Relaxed structures from a DFT study of an adlayer of CN on Hf/N-terminated HfN(100)

They can include metastable forms and reference structures, such as a clean host or a free molecule. Learned potentials proposed many of the starting structures, and made any amorphous part.

A slab (C10Hf40N50), relaxed in rev-vdW-DF2 with the first 40 atoms held:
100
Lattice="10.1277 0 0 0 10.1277 0 0 0 25" pbc="T T F"
N 0.01 0 6
Hf 5.074 0 6
N 3.048 1.013 6
Hf 8.112 1.013 6
Hf 1.023 2.026 6
N 6.087 2.026 6
Hf 4.061 3.038 6
N 9.125 3.038 6
N 2.035 4.051 6
Hf 7.099 4.051 6
Hf 0.01 5.064 6
N 5.074 5.064 6
Hf 3.048 6.077 6
N 8.112 6.077 6
N 1.023 7.089 6
Hf 6.087 7.089 6
N 4.061 8.102 6
Hf 9.125 8.102 6
Hf 2.035 9.115 6
N 7.099 9.115 6
Hf 0.01 0 8.265
N 5.074 0 8.265
Hf 3.048 1.013 8.265
N 8.112 1.013 8.265
N 1.023 2.026 8.265
Hf 6.087 2.026 8.265
N 4.061 3.038 8.265
Hf 9.125 3.038 8.265
Hf 2.035 4.051 8.265
N 7.099 4.051 8.265
N 0.01 5.064 8.265
Hf 5.074 5.064 8.265
N 3.048 6.077 8.265
Hf 8.112 6.077 8.265
Hf 1.023 7.089 8.265
N 6.087 7.089 8.265
Hf 4.061 8.102 8.265
N 9.125 8.102 8.265
N 2.035 9.115 8.265
Hf 7.099 9.115 8.265
Hf 8.108 1.015 10.526
Hf 1.017 2.031 10.515
Hf 4.067 3.039 10.519
Hf 7.114 4.044 10.54
Hf 0.013 5.061 10.539
Hf 3.044 6.09 10.548
Hf 6.072 7.091 10.543
Hf 9.14 8.092 10.542
Hf 2.036 9.1 10.547
Hf 5.071 10.123 10.531
N 3.045 1.013 10.649
N 6.087 2.023 10.631
N 9.127 3.036 10.626
N 2.04 4.052 10.643
N 5.077 5.065 10.65
N 8.109 6.076 10.621
N 1.023 7.08 10.629
N 4.057 8.111 10.631
N 7.103 9.113 10.644
N 0.011 10.125 10.635
N 1.018 2.041 12.639
N 4.064 3.038 12.647
N 5.061 0.001 12.665
N 8.109 1.03 12.653
N 7.125 4.023 12.679
N 0.023 5.044 12.677
N 3.031 6.102 12.671
N 6.051 7.119 12.675
N 9.154 8.097 12.68
N 2.036 9.085 12.678
Hf 10.124 0.016 13.012
Hf 5.091 5.053 13.036
Hf 8.105 6.091 13.019
Hf 7.109 9.086 13.041
Hf 3.035 1.069 13.062
Hf 6.097 2.025 13.086
Hf 2.05 4.015 13.061
Hf 9.134 2.987 13.176
Hf 1.049 6.974 13.209
Hf 4.022 8.227 13.179
N 9.661 1.458 14.724
N 2.53 2.54 14.717
C 6.685 0.302 14.786
C 5.606 3.419 14.797
C 8.543 4.818 14.818
N 1.622 5.326 14.774
C 4.603 6.381 14.768
C 7.662 7.392 14.808
C 0.442 8.871 14.821
N 3.474 9.89 14.764
N 4.225 7.363 15.301
N 0.769 7.84 15.294
N 8.848 3.84 15.4
N 6.443 1.199 15.511
N 5.359 4.246 15.599
N 7.412 8.191 15.636
C 9.879 0.84 15.728
C 2.504 2.527 15.918
C 3.41 10.068 15.948
C 1.706 5.161 15.958

A slab (C10Hf40N50), relaxed in rev-vdW-DF2 with the first 40 atoms held:
100
Lattice="10.1277 0 0 0 10.1277 0 0 0 25" pbc="T T F"
N 0.01 0 6
Hf 5.074 0 6
N 3.048 1.013 6
Hf 8.112 1.013 6
Hf 1.023 2.026 6
N 6.087 2.026 6
Hf 4.061 3.038 6
N 9.125 3.038 6
N 2.035 4.051 6
Hf 7.099 4.051 6
Hf 0.01 5.064 6
N 5.074 5.064 6
Hf 3.048 6.077 6
N 8.112 6.077 6
N 1.023 7.089 6
Hf 6.087 7.089 6
N 4.061 8.102 6
Hf 9.125 8.102 6
Hf 2.035 9.115 6
N 7.099 9.115 6
Hf 0.01 0 8.265
N 5.074 0 8.265
Hf 3.048 1.013 8.265
N 8.112 1.013 8.265
N 1.023 2.026 8.265
Hf 6.087 2.026 8.265
N 4.061 3.038 8.265
Hf 9.125 3.038 8.265
Hf 2.035 4.051 8.265
N 7.099 4.051 8.265
N 0.01 5.064 8.265
Hf 5.074 5.064 8.265
N 3.048 6.077 8.265
Hf 8.112 6.077 8.265
Hf 1.023 7.089 8.265
N 6.087 7.089 8.265
Hf 4.061 8.102 8.265
N 9.125 8.102 8.265
N 2.035 9.115 8.265
Hf 7.099 9.115 8.265
Hf 5.064 0.009 10.522
Hf 8.117 1.025 10.523
Hf 1.021 2.032 10.53
Hf 4.055 3.055 10.524
Hf 7.089 4.064 10.524
Hf 0.002 5.072 10.531
Hf 9.135 8.098 10.533
Hf 2.033 9.122 10.531
N 0.011 0.002 10.632
N 3.046 1.02 10.631
N 6.084 2.027 10.627
N 9.121 3.041 10.635
N 2.03 4.057 10.639
N 5.07 5.069 10.637
Hf 3.053 6.084 10.555
N 8.111 6.081 10.609
Hf 6.085 7.074 10.551
N 4.064 8.101 10.649
N 7.101 9.111 10.639
N 1.025 7.091 10.651
N 5.085 0.011 12.642
N 8.109 1.015 12.65
N 1.014 2.025 12.663
N 4.052 3.053 12.651
N 7.062 4.045 12.651
N 10.123 5.053 12.662
N 3.056 6.067 12.697
N 6.122 7.099 12.72
N 9.113 8.122 12.692
N 2.051 9.13 12.659
Hf 7.123 9.088 12.95
Hf 6.075 2.036 13.029
Hf 0.013 0 13.095
Hf 3.044 1.017 13.079
Hf 9.115 3.018 13.068
Hf 2.014 4.057 13.061
Hf 8.129 6.034 13.103
Hf 1.036 7.09 13.109
Hf 4.064 8.137 13.067
Hf 5.086 4.976 13.21
N 5.538 3.395 14.748
C 6.575 0.655 14.774
C 9.563 1.651 14.798
C 2.462 2.689 14.784
C 8.451 4.575 14.799
C 1.357 5.656 14.81
C 4.481 6.794 14.808
C 0.644 8.803 14.795
C 3.632 9.805 14.791
C 8.093 7.011 15.093
N 6.879 9.684 15.08
N 4.87 5.837 15.377
N 9.764 0.764 15.548
N 2.636 1.788 15.523
N 1.204 8.019 15.474
N 8.577 3.728 15.608
N 1.53 4.795 15.595
N 4.031 9.035 15.588
C 5.655 2.778 15.769
N 8.253 7.349 16.203

A slab (C12Hf40N52), relaxed in rev-vdW-DF2 with the first 40 atoms held:
104
Lattice="10.1277 0 0 0 10.1277 0 0 0 25" pbc="T T F"
N 0.01 0 6
Hf 5.074 0 6
N 3.048 1.013 6
Hf 8.112 1.013 6
Hf 1.023 2.026 6
N 6.087 2.026 6
Hf 4.061 3.038 6
N 9.125 3.038 6
N 2.035 4.051 6
Hf 7.099 4.051 6
Hf 0.01 5.064 6
N 5.074 5.064 6
Hf 3.048 6.077 6
N 8.112 6.077 6
N 1.023 7.089 6
Hf 6.087 7.089 6
N 4.061 8.102 6
Hf 9.125 8.102 6
Hf 2.035 9.115 6
N 7.099 9.115 6
Hf 0.01 0 8.265
N 5.074 0 8.265
Hf 3.048 1.013 8.265
N 8.112 1.013 8.265
N 1.023 2.026 8.265
Hf 6.087 2.026 8.265
N 4.061 3.038 8.265
Hf 9.125 3.038 8.265
Hf 2.035 4.051 8.265
N 7.099 4.051 8.265
N 0.01 5.064 8.265
Hf 5.074 5.064 8.265
N 3.048 6.077 8.265
Hf 8.112 6.077 8.265
Hf 1.023 7.089 8.265
N 6.087 7.089 8.265
Hf 4.061 8.102 8.265
N 9.125 8.102 8.265
N 2.035 9.115 8.265
Hf 7.099 9.115 8.265
Hf 5.036 0.031 10.521
Hf 8.082 1.065 10.536
Hf 6.093 7.044 10.544
Hf 9.152 8.049 10.524
Hf 2.048 9.111 10.479
N 10.123 0.002 10.591
N 3.04 1.025 10.586
N 6.069 2.037 10.607
Hf 1.03 2.054 10.572
Hf 4.074 3.046 10.607
N 9.125 3.041 10.594
Hf 7.117 4.052 10.642
N 5.082 5.056 10.631
Hf 10.12 5.058 10.647
Hf 3.044 6.072 10.576
N 8.121 6.068 10.595
N 1.034 7.075 10.57
N 4.066 8.104 10.63
N 7.096 9.115 10.591
N 2.035 4.056 10.653
N 1.984 9.135 12.565
N 8.008 0.985 12.67
N 0.981 2.013 12.698
N 4.048 3.057 12.725
N 3.089 6.111 12.69
N 6.143 7.073 12.652
N 9.188 8.106 12.667
N 5.074 10.09 12.685
N 7.136 4.025 12.767
N 0.019 5.084 12.757
Hf 7.045 9.171 12.802
Hf 0.067 10.064 12.825
Hf 2.033 4.039 13.148
Hf 3.989 8.146 13.052
Hf 5.977 2.081 13.348
Hf 5.216 5.14 13.294
Hf 3.051 0.932 13.403
Hf 9.055 2.902 13.434
Hf 8.211 6.254 13.41
Hf 1.125 7.027 13.42
C 9.611 1.137 14.815
C 7.513 7.995 14.794
C 2.53 9.355 14.793
N 4.758 1.091 14.91
C 2.22 2.676 14.924
N 1.969 5.378 14.853
C 4.688 6.633 14.906
C 5.186 3.55 15
N 9.707 6.771 14.993
N 2.072 8.269 14.966
N 7.178 9.096 15.049
N 9.892 0.015 15.05
C 7.441 2.249 15.146
C 6.787 5.477 15.062
N 9.651 3.795 15.208
N 4.674 7.783 15.159
N 2.172 1.765 15.666
N 4.504 4.014 15.835
C 4.741 0.546 15.978
C 2.272 5.67 15.977
N 7.347 5.407 16.092
C 9.851 7.066 16.147
N 7.298 1.952 16.27
C 9.916 3.976 16.358

A slab (C12Hf40N52), relaxed in rev-vdW-DF2 with the first 40 atoms held:
104
Lattice="10.1277 0 0 0 10.1277 0 0 0 25" pbc="T T F"
N 0.01 0 6
Hf 5.074 0 6
N 3.048 1.013 6
Hf 8.112 1.013 6
Hf 1.023 2.026 6
N 6.087 2.026 6
Hf 4.061 3.038 6
N 9.125 3.038 6
N 2.035 4.051 6
Hf 7.099 4.051 6
Hf 0.01 5.064 6
N 5.074 5.064 6
Hf 3.048 6.077 6
N 8.112 6.077 6
N 1.023 7.089 6
Hf 6.087 7.089 6
N 4.061 8.102 6
Hf 9.125 8.102 6
Hf 2.035 9.115 6
N 7.099 9.115 6
Hf 0.01 0 8.265
N 5.074 0 8.265
Hf 3.048 1.013 8.265
N 8.112 1.013 8.265
N 1.023 2.026 8.265
Hf 6.087 2.026 8.265
N 4.061 3.038 8.265
Hf 9.125 3.038 8.265
Hf 2.035 4.051 8.265
N 7.099 4.051 8.265
N 0.01 5.064 8.265
Hf 5.074 5.064 8.265
N 3.048 6.077 8.265
Hf 8.112 6.077 8.265
Hf 1.023 7.089 8.265
N 6.087 7.089 8.265
Hf 4.061 8.102 8.265
N 9.125 8.102 8.265
N 2.035 9.115 8.265
Hf 7.099 9.115 8.265
Hf 5.035 0.03 10.528
Hf 8.083 1.062 10.535
Hf 6.091 7.046 10.548
Hf 9.151 8.05 10.526
Hf 2.048 9.11 10.478
N 10.124 0.001 10.591
N 3.04 1.025 10.586
N 6.07 2.037 10.614
Hf 1.03 2.052 10.57
Hf 4.072 3.047 10.606
N 9.127 3.04 10.593
N 2.034 4.057 10.649
Hf 7.12 4.056 10.636
N 5.082 5.057 10.63
Hf 10.122 5.059 10.645
Hf 3.044 6.074 10.577
N 8.121 6.07 10.593
N 1.032 7.075 10.567
N 4.067 8.104 10.63
N 7.093 9.115 10.598
N 1.984 9.127 12.562
N 8.019 0.978 12.664
N 0.984 2.011 12.697
N 4.04 3.065 12.72
N 3.087 6.112 12.69
N 6.137 7.072 12.654
N 9.187 8.105 12.668
N 5.061 10.088 12.701
N 7.152 4.045 12.761
N 0.021 5.084 12.754
Hf 7.045 9.169 12.815
Hf 0.064 10.061 12.829
Hf 2.036 4.043 13.146
Hf 3.986 8.144 13.069
Hf 5.991 2.086 13.302
Hf 5.216 5.129 13.296
Hf 3.035 0.928 13.409
Hf 9.065 2.901 13.425
Hf 8.206 6.24 13.407
Hf 1.122 7.026 13.425
C 9.605 1.137 14.812
C 7.509 7.973 14.795
C 2.491 9.363 14.777
C 2.229 2.682 14.918
N 1.968 5.382 14.853
C 4.682 6.608 14.909
C 4.911 1.069 15.001
C 5.185 3.498 14.979
N 9.7 6.765 14.993
N 2.063 8.266 14.973
N 9.878 0.014 15.052
C 7.404 2.236 15.138
C 6.785 5.466 15.063
N 7.185 9.075 15.06
N 9.665 3.793 15.196
N 4.654 7.756 15.17
N 2.162 1.763 15.65
N 4.507 3.998 15.799
N 4.517 0.418 15.896
C 2.261 5.651 15.985
N 7.342 5.388 16.095
C 9.844 7.048 16.15
N 7.398 2.016 16.289
C 9.922 3.974 16.347

A slab (C12Hf40N52), relaxed in rev-vdW-DF2 with the first 40 atoms held:
104
Lattice="10.1277 0 0 0 10.1277 0 0 0 25" pbc="T T F"
N 0.01 0 6
Hf 5.074 0 6
N 3.048 1.013 6
Hf 8.112 1.013 6
Hf 1.023 2.026 6
N 6.087 2.026 6
Hf 4.061 3.038 6
N 9.125 3.038 6
N 2.035 4.051 6
Hf 7.099 4.051 6
Hf 0.01 5.064 6
N 5.074 5.064 6
Hf 3.048 6.077 6
N 8.112 6.077 6
N 1.023 7.089 6
Hf 6.087 7.089 6
N 4.061 8.102 6
Hf 9.125 8.102 6
Hf 2.035 9.115 6
N 7.099 9.115 6
Hf 0.01 0 8.265
N 5.074 0 8.265
Hf 3.048 1.013 8.265
N 8.112 1.013 8.265
N 1.023 2.026 8.265
Hf 6.087 2.026 8.265
N 4.061 3.038 8.265
Hf 9.125 3.038 8.265
Hf 2.035 4.051 8.265
N 7.099 4.051 8.265
N 0.01 5.064 8.265
Hf 5.074 5.064 8.265
N 3.048 6.077 8.265
Hf 8.112 6.077 8.265
Hf 1.023 7.089 8.265
N 6.087 7.089 8.265
Hf 4.061 8.102 8.265
N 9.125 8.102 8.265
N 2.035 9.115 8.265
Hf 7.099 9.115 8.265
Hf 5.035 0.03 10.527
Hf 8.083 1.062 10.535
Hf 6.091 7.046 10.548
Hf 9.151 8.05 10.526
Hf 2.049 9.11 10.477
N 10.124 0.001 10.591
N 3.04 1.025 10.587
N 6.07 2.037 10.614
Hf 1.03 2.052 10.57
Hf 4.073 3.047 10.606
N 9.127 3.04 10.593
N 2.034 4.057 10.649
Hf 7.12 4.056 10.637
N 5.082 5.057 10.629
Hf 10.122 5.059 10.645
Hf 3.045 6.074 10.577
N 8.121 6.07 10.594
N 1.032 7.075 10.567
N 4.067 8.104 10.629
N 7.093 9.115 10.598
N 1.985 9.127 12.561
N 8.019 0.978 12.664
N 0.984 2.012 12.697
N 4.041 3.065 12.72
N 3.088 6.113 12.69
N 6.137 7.073 12.654
N 9.187 8.106 12.668
N 5.061 10.088 12.7
N 7.152 4.045 12.762
N 0.021 5.083 12.754
Hf 7.046 9.169 12.815
Hf 0.066 10.061 12.829
Hf 2.037 4.043 13.146
Hf 3.986 8.145 13.069
Hf 5.992 2.085 13.302
Hf 5.217 5.129 13.299
Hf 3.035 0.928 13.407
Hf 9.065 2.902 13.426
Hf 8.206 6.24 13.407
Hf 1.123 7.026 13.424
C 9.606 1.137 14.813
C 7.509 7.972 14.795
C 2.49 9.366 14.776
C 2.228 2.682 14.917
N 1.968 5.382 14.852
C 4.682 6.609 14.911
C 4.91 1.068 15.001
C 5.185 3.497 14.979
N 9.701 6.764 14.991
N 2.064 8.267 14.971
N 9.877 0.014 15.052
C 7.406 2.236 15.139
C 6.788 5.466 15.066
N 7.185 9.075 15.059
N 9.663 3.794 15.197
N 4.654 7.757 15.169
N 2.161 1.764 15.649
N 4.507 3.998 15.799
N 4.518 0.418 15.897
C 2.263 5.652 15.984
N 7.339 5.388 16.101
C 9.85 7.051 16.147
N 7.397 2.012 16.289
C 9.915 3.977 16.35
